Relaxed structures: P-3m1 BaMg2Bi2(10-11) on P31c Si3N4(10-10)

2 cells of BaMg2Bi2(10-11) on 2 of Si3N4(10-10), with [1-210] along [1-213]; the film is strained by +1.5% and −4.8% in the plane and +1.0% along its normal. The learned potential PET-MAD placed the film on the substrate, for up to three pairs of terminations. DFT then relaxed up to 6 Å on each side of the interface, with the rest of the substrate held and the rest of the film rigid, and the same atoms of each slab alone.

The interface (12 Ba, 24 Bi, 24 Mg, 96 N and 72 Si atoms), relaxed in r2SCAN+rVV10:
228
Lattice="5.6136 7.7442 0 -5.6136 7.7442 0 0 0 56" pbc="T T F"
Si -0.043 0.753 7.38
Si -0.043 8.497 7.38
N -4.016 8.797 7.522
N 1.598 8.797 7.522
N 2.188 3.832 7.656
N 2.188 11.576 7.656
N 0.08 6.882 7.871
N -1.338 9.376 7.852
N 4.275 9.376 7.852
N 0.08 14.626 7.871
Si -2.974 10.081 8.004
Si 2.639 10.081 8.004
N -2.663 6.314 8.228
N 2.951 6.314 8.228
Si -3.933 7.311 8.482
Si 1.681 7.311 8.482
Si -2.955 4.718 8.971
Si 2.658 4.718 8.971
Si -1.159 6.425 8.991
Si 4.455 6.425 8.991
N -1.267 4.861 9.667
Si -1.208 9.325 9.67
Si 4.406 9.325 9.67
N -1.267 12.605 9.667
N -2.721 10.049 9.821
N 2.893 10.049 9.821
N 0.167 2.43 10.159
N -4.028 7.73 10.152
N -1.152 7.704 10.165
N 1.585 7.73 10.152
N 4.462 7.704 10.165
N 0.167 10.174 10.159
N 1.467 4.974 10.285
N 1.467 12.718 10.285
Si -0.031 4.106 10.596
Si -0.031 11.85 10.596
Si -4.014 9.356 10.683
Si 1.6 9.355 10.683
Si -3.997 6.413 11.235
Si 1.617 6.413 11.235
Si -1.172 7.4 11.838
Si 4.442 7.4 11.838
N -2.595 6.502 12.234
N 3.018 6.502 12.234
N -0.316 3.872 12.329
N 0.223 6.506 12.256
N -0.316 11.616 12.329
N 0.223 14.25 12.256
N -4.083 9.431 12.404
N 1.53 9.431 12.404
N -1.277 8.902 12.709
N 4.337 8.902 12.709
Si -0.001 2.301 12.98
Si -0.001 10.045 12.98
Si -0.001 5.221 13.364
Si -0.001 12.966 13.364
Si -2.808 9.093 13.529
Si 2.806 9.093 13.529
Si -2.808 6.173 13.913
Si 2.806 6.173 13.913
N 1.53 5.03 14.184
N 1.53 12.774 14.184
N -1.277 5.559 14.489
N -1.277 13.303 14.489
N -3.123 7.744 14.564
N 2.491 7.744 14.564
N 0.218 2.664 14.666
N -2.589 10.372 14.687
N 0.218 10.409 14.666
N 3.025 10.372 14.687
Si 1.64 3.558 15.1
Si 1.64 11.303 15.1
Si -1.166 2.557 15.678
Si -1.166 10.301 15.678
Si -1.166 5.501 16.222
Si -1.166 13.245 16.222
Si -2.808 7.966 16.25
Si 2.806 7.966 16.25
N -1.277 8.772 16.495
N 4.337 8.772 16.495
N -1.163 3.872 16.8
N 1.644 3.872 16.8
N -2.589 6.324 16.779
N 0.218 6.324 16.821
N 3.025 6.324 16.779
N -1.163 11.616 16.8
N 1.644 11.616 16.8
N 0.218 14.068 16.821
N -4.083 8.772 17.105
N 1.53 8.772 17.105
Si -0.001 0.222 17.349
Si -0.001 7.966 17.349
Si -3.973 5.501 17.378
Si 1.64 5.501 17.378
Si 1.64 2.557 17.921
Si 1.64 10.301 17.921
Si -1.166 3.558 18.499
Si -1.166 11.303 18.499
N 0.218 2.628 18.913
N -2.589 10.409 18.934
N 0.218 10.372 18.913
N 3.024 10.409 18.934
N -0.316 7.744 19.035
N 5.298 7.744 19.035
N 1.53 5.559 19.111
N 1.53 13.303 19.111
N -1.277 5.03 19.416
N -1.277 12.774 19.416
Si -0.001 6.173 19.686
Si -0.001 13.917 19.686
Si -0.001 1.349 20.07
Si -0.001 9.093 20.07
Si -2.808 5.221 20.236
Si 2.806 5.221 20.236
Si -2.808 10.045 20.62
Si 2.806 10.045 20.62
N -4.083 8.902 20.89
N 1.53 8.902 20.89
N 4.355 9.444 21.222
N -1.273 9.465 21.173
N 2.487 3.882 21.291
N 2.519 11.626 21.299
N -2.583 6.512 21.353
N 0.227 6.51 21.365
N 3.04 6.477 21.409
N 0.216 14.251 21.38
Si -3.976 7.409 21.792
Si 1.65 7.416 21.774
Si -1.179 6.459 22.349
Si 4.458 6.397 22.427
Si -1.159 9.444 22.895
Si -2.797 4.106 23.003
Si 2.798 4.12 22.983
Si 4.42 9.347 22.961
N -1.309 4.994 23.302
N -1.283 12.648 23.333
N -1.179 7.81 23.399
N 1.629 7.775 23.434
N -3.946 7.693 23.479
N 4.422 7.71 23.526
N -2.616 10.212 23.463
N 3.019 10.202 23.496
N 0.2 10.272 23.506
N 0.117 2.341 23.822
N 1.567 12.61 23.95
N 1.609 4.93 23.964
Si -3.947 9.312 24.025
Si 1.594 9.397 23.998
Si -0.003 11.842 24.28
Si -0.063 4.682 24.493
Si 1.641 6.554 24.634
Si -4.009 6.435 24.698
Si -1.175 7.462 25.063
Si 4.475 7.334 25.24
N 0.07 6.332 25.347
Si -0.141 2.233 25.622
N 0.218 14.213 25.639
N 1.474 9.271 25.701
N -2.657 6.806 25.772
N 2.881 6.827 25.787
N -4.088 9.36 25.774
N -0.338 3.853 25.972
N -1.315 8.872 26.007
N -0.317 11.475 25.962
N 4.329 8.837 26.165
Si 0.027 9.869 26.471
Si -2.891 8.427 26.66
Si 2.633 8.421 26.669
Ba 2.629 4.19 26.859
Mg -1.311 5.37 26.962
Mg 0.444 12.934 27.226
Bi 0.599 8.306 28.7
Bi -2.873 4.153 28.924
Ba -0.939 1.392 29.128
Bi -2.859 8.981 29.216
Bi -1.274 13.514 29.457
Mg -0.143 10.949 30.111
Mg -4.041 6.423 30.161
Mg -1.602 4.676 31.552
Mg 1.294 8.449 31.719
Bi 0.949 5.664 32.432
Bi 3.827 9.571 32.501
Ba 1.598 2.211 32.75
Ba 4.329 6.057 32.858
Bi -3.445 6.408 33.033
Bi -0.638 10.28 33.033
Mg -0.899 7.434 33.886
Mg 1.908 11.306 33.886
Mg 1.322 5.429 35.417
Mg 4.129 9.301 35.417
Bi 1.06 2.583 36.269
Bi 3.867 6.455 36.269
Ba -3.974 6.8 36.542
Ba -1.167 10.672 36.542
Bi -0.592 7.144 36.819
Bi 2.215 11.016 36.819
Mg -0.852 4.298 37.672
Mg 1.954 8.17 37.672
Mg 1.368 2.293 39.203
Mg 4.175 6.165 39.203
Bi -4.507 7.192 40.055
Bi -1.7 11.064 40.055
Ba -1.121 7.536 40.328
Ba 1.686 11.408 40.328
Bi -0.545 4.008 40.605
Bi 2.262 7.88 40.605
Mg -0.806 1.162 41.459
Mg 2.001 5.034 41.459
Mg -4.199 6.901 42.989
Mg -1.392 10.773 42.989
Bi -1.654 7.927 43.841
Bi 1.153 11.8 43.841
Ba -1.075 4.4 44.114
Ba 1.732 8.272 44.114
Bi -0.47 0.875 44.426
Bi 2.337 4.747 44.426
Mg -3.521 9.641 45.319
Mg -0.714 13.513 45.319
Mg -1.222 7.606 46.745
Mg 1.585 11.478 46.745
Bi -1.516 4.78 47.648
Bi 1.29 8.652 47.648
Ba 1.818 5.147 47.942
Ba 4.625 9.02 47.942
Bi -3.221 9.327 48.28
Bi -0.414 13.199 48.28
Mg -3.467 6.493 48.633
Mg -0.66 10.365 48.633

The strained slab of P-3m1 BaMg2Bi2(10-11) alone (12 Ba, 24 Bi and 24 Mg atoms), relaxed in r2SCAN+rVV10:
60
Lattice="5.6136 7.7442 0 -5.6136 7.7442 0 0 0 33.6" pbc="T T F"
Mg -1.594 7.815 6.639
Mg 1.213 11.687 6.638
Bi -1.837 4.977 6.962
Bi 0.97 8.849 6.961
Ba 1.523 5.3 7.332
Ba 4.33 9.173 7.333
Bi -3.569 9.544 7.575
Bi -0.763 13.416 7.574
Mg -3.856 6.713 8.509
Mg -1.049 10.586 8.509
Mg -1.541 4.671 9.937
Mg 1.266 8.543 9.936
Bi 1.02 5.701 10.81
Bi 3.827 9.573 10.81
Ba -4.005 9.91 11.119
Ba -1.198 13.783 11.119
Bi -3.413 6.4 11.398
Bi -0.606 10.272 11.398
Mg -0.866 7.426 12.252
Mg 1.94 11.298 12.252
Mg 1.354 5.42 13.782
Mg 4.161 9.292 13.782
Bi 1.093 2.575 14.634
Bi 3.899 6.447 14.634
Ba -3.942 6.792 14.908
Ba -1.135 10.664 14.908
Bi -0.559 7.136 15.184
Bi 2.248 11.008 15.184
Mg -0.82 4.29 16.038
Mg 1.987 8.162 16.038
Mg 1.401 2.284 17.569
Mg 4.208 6.156 17.569
Bi -4.474 7.183 18.42
Bi -1.668 11.055 18.42
Ba -1.089 7.528 18.694
Ba 1.718 11.4 18.694
Bi -0.513 3.999 18.97
Bi 2.294 7.872 18.97
Mg -0.773 1.153 19.824
Mg 2.033 5.026 19.824
Mg -4.166 6.892 21.355
Mg -1.359 10.764 21.355
Bi -1.621 7.919 22.206
Bi 1.186 11.791 22.206
Ba -1.042 4.392 22.48
Ba 1.765 8.264 22.48
Bi -0.438 0.866 22.791
Bi 2.369 4.738 22.791
Mg -3.488 9.633 23.685
Mg -0.681 13.505 23.685
Mg -1.189 7.598 25.11
Mg 1.618 11.47 25.11
Bi -1.484 4.771 26.013
Bi 1.323 8.643 26.013
Ba 1.85 5.139 26.308
Ba 4.657 9.011 26.308
Bi -3.188 9.319 26.646
Bi -0.382 13.191 26.646
Mg -3.434 6.484 26.998
Mg -0.627 10.356 26.998

The interface (12 Ba, 24 Bi, 24 Mg, 96 N and 72 Si atoms), relaxed in r2SCAN+rVV10:
228
Lattice="5.6136 7.7442 0 -5.6136 7.7442 0 0 0 57.6" pbc="T T F"
N 0.843 6.242 7.263
N 0.843 13.987 7.263
N -4.096 9.035 7.446
N 1.518 9.035 7.446
N -2.829 3.973 7.844
N 2.784 3.973 7.844
Si -4.936 7.752 7.954
Si 0.678 7.752 7.954
Si -3.775 5.329 8.146
Si 1.839 5.329 8.146
Si 1.753 2.566 8.455
Si 1.753 10.31 8.455
Si -1.454 3.574 9.113
Si -1.454 11.318 9.113
N 0.137 2.799 9.35
N 0.137 10.543 9.35
N -0.168 7.744 9.496
N 5.445 7.744 9.496
N -2.599 10.151 9.652
N 3.015 10.151 9.652
N 1.544 5.553 9.819
N 1.544 13.297 9.819
N -1.34 5.07 10.018
N -1.34 12.814 10.018
Si -0.017 6.179 10.273
Si -0.017 13.924 10.273
Si -0.034 1.431 10.541
Si -0.034 9.175 10.541
Si -2.817 5.232 10.936
Si 2.796 5.232 10.936
Si -2.828 9.982 11.302
Si 2.785 9.982 11.302
N -4.171 8.925 11.515
N 1.443 8.925 11.515
N -1.266 9.395 11.802
N 4.348 9.395 11.802
N 2.494 3.848 11.906
N 2.494 11.592 11.906
N 0.181 6.541 11.961
N 0.181 14.285 11.961
N -2.62 6.516 12.055
N 2.994 6.516 12.055
Si -4.027 7.454 12.417
Si 1.587 7.454 12.417
Si -1.166 6.429 13.002
Si 4.447 6.429 13.002
Si -1.166 1.629 13.546
Si -1.166 9.373 13.546
Si -2.808 4.094 13.574
Si 2.806 4.094 13.574
N -1.277 4.9 13.819
N -1.277 12.644 13.819
N 0.218 2.452 14.145
N -3.97 7.744 14.124
N -1.163 7.744 14.124
N 1.644 7.744 14.124
N 4.45 7.744 14.124
N -2.589 10.196 14.103
N 0.218 10.196 14.145
N 3.024 10.196 14.103
N 1.53 4.9 14.429
N 1.53 12.644 14.429
Si -0.001 4.094 14.673
Si -3.973 9.373 14.702
Si 1.64 9.373 14.702
Si -0.001 11.838 14.673
Si -3.973 6.429 15.245
Si 1.64 6.429 15.245
Si -1.166 7.431 15.823
Si 4.447 7.431 15.823
N 0.218 6.5 16.237
N 0.218 14.244 16.237
N -2.589 6.536 16.258
N 3.024 6.536 16.258
N -0.316 3.872 16.359
N -4.083 9.431 16.435
N 1.53 9.431 16.435
N -0.316 11.616 16.359
N -1.277 8.902 16.74
N 4.337 8.902 16.74
Si -0.001 2.301 17.01
Si -0.001 10.045 17.01
Si -0.001 5.221 17.394
Si -0.001 12.966 17.394
Si -2.808 9.093 17.56
Si 2.806 9.093 17.56
Si -2.808 6.173 17.944
Si 2.806 6.173 17.944
N 1.53 5.03 18.215
N 1.53 12.774 18.215
N -1.277 5.559 18.52
N -1.277 13.303 18.52
N -3.123 7.744 18.595
N 2.491 7.744 18.595
N 0.218 2.664 18.697
N -2.589 10.372 18.718
N 0.218 10.409 18.697
N 3.025 10.372 18.718
Si 1.64 3.558 19.131
Si 1.64 11.303 19.131
Si -1.166 2.557 19.709
Si -1.166 10.301 19.709
Si -1.166 5.501 20.252
Si -2.808 7.966 20.281
Si 2.806 7.966 20.281
Si -1.166 13.245 20.252
N -1.277 8.772 20.525
N 4.337 8.772 20.525
N -1.163 3.872 20.831
N 1.644 3.872 20.831
N -2.589 6.324 20.809
N 3.025 6.324 20.809
N -1.163 11.616 20.831
N 1.644 11.616 20.831
N 0.218 6.324 20.852
N 0.218 14.068 20.852
N -4.083 8.772 21.136
N 1.53 8.772 21.136
Si -0.001 0.222 21.38
Si -3.973 5.501 21.409
Si 1.64 5.501 21.409
Si -0.001 7.966 21.38
Si 1.614 10.298 21.94
Si 1.627 2.558 21.956
Si -1.148 3.574 22.514
Si -1.149 11.328 22.528
N -2.59 10.449 22.947
N 0.188 10.351 22.943
N 3.029 10.431 22.895
N 0.201 2.626 22.954
N 1.606 5.533 23.146
N -0.329 7.718 23.055
N 5.288 7.755 23.102
N 1.573 13.306 23.148
N -1.2 5.024 23.444
N -1.19 12.779 23.468
Si 0.089 6.173 23.716
Si 0.073 13.948 23.788
Si -0.072 9.061 24.111
Si -0.063 1.376 24.154
Si -2.737 5.246 24.255
Si 2.904 5.245 24.292
Si 2.744 10.083 24.535
Si -2.818 10.055 24.602
N 1.515 8.934 24.772
N -4.12 8.976 24.881
N -2.417 6.517 25.336
N -1.364 9.352 25.278
N 2.586 11.623 25.3
N 2.654 3.869 25.369
N 3.208 6.537 25.378
N 0.427 6.563 25.372
N 4.24 9.582 25.354
N 0.387 14.331 25.476
Si -3.74 7.526 25.84
Si 1.846 7.535 25.753
Si -0.968 6.331 26.343
Si -1.874 3.569 26.546
Si 4.611 6.415 26.5
Si -2.068 11.481 26.829
Si -1.895 8.742 26.961
N -0.941 4.804 27.117
Si 3.378 8.713 27.098
N -1.096 12.681 27.331
N -0.932 7.519 27.568
N 4.546 7.663 27.685
N -2.362 10.149 27.768
N 3.243 10.257 27.777
Ba 0.706 1.917 28.435
Mg -0.878 5.979 28.926
Mg 2.094 11.255 29.111
Ba -1.323 13.494 29.794
Bi -3.482 6.197 30.256
Bi -0.038 9.764 30.466
Bi 1.047 4.637 30.725
Bi 2.747 9.47 31.475
Mg -1.637 4.429 31.634
Mg 0.768 7.241 31.74
Mg 1.483 13.419 33.07
Mg -1.31 9.432 33.2
Bi -1.001 12.258 33.924
Bi -3.843 8.416 34.009
Ba 1.244 4.108 34.246
Ba 4.05 7.939 34.392
Bi -2.227 3.774 34.557
Bi 0.579 7.646 34.557
Mg -1.967 6.62 35.41
Mg 0.84 10.492 35.41
Mg -4.188 8.626 36.941
Mg -1.381 12.498 36.941
Bi 1.688 3.727 37.792
Bi 4.495 7.599 37.792
Ba -1.698 3.382 38.066
Ba 1.109 7.254 38.066
Bi -2.274 6.91 38.343
Bi 0.533 10.782 38.343
Mg -2.013 9.756 39.196
Mg 0.794 13.628 39.196
Mg 1.38 4.018 40.727
Mg 4.186 7.89 40.727
Bi -1.165 2.991 41.578
Bi 1.641 6.863 41.578
Ba -1.745 6.518 41.852
Ba 1.062 10.39 41.852
Bi -2.32 10.046 42.129
Bi 0.486 13.918 42.129
Mg 0.747 1.276 42.982
Mg 3.554 5.148 42.982
Mg -1.474 3.282 44.513
Mg 1.333 7.154 44.513
Bi -1.212 6.127 45.364
Bi 1.595 9.999 45.364
Ba -1.791 9.654 45.638
Ba 1.016 13.526 45.638
Bi 0.411 1.564 45.949
Bi 3.218 5.436 45.949
Mg 0.655 4.413 46.843
Mg 3.462 8.285 46.843
Mg -1.644 6.448 48.269
Mg 1.163 10.32 48.269
Bi -1.349 9.274 49.171
Bi 1.458 13.146 49.171
Ba -4.683 8.907 49.466
Ba -1.877 12.779 49.466
Bi 0.355 4.727 49.804
Bi 3.162 8.599 49.804
Mg -2.206 3.69 50.156
Mg 0.601 7.562 50.156
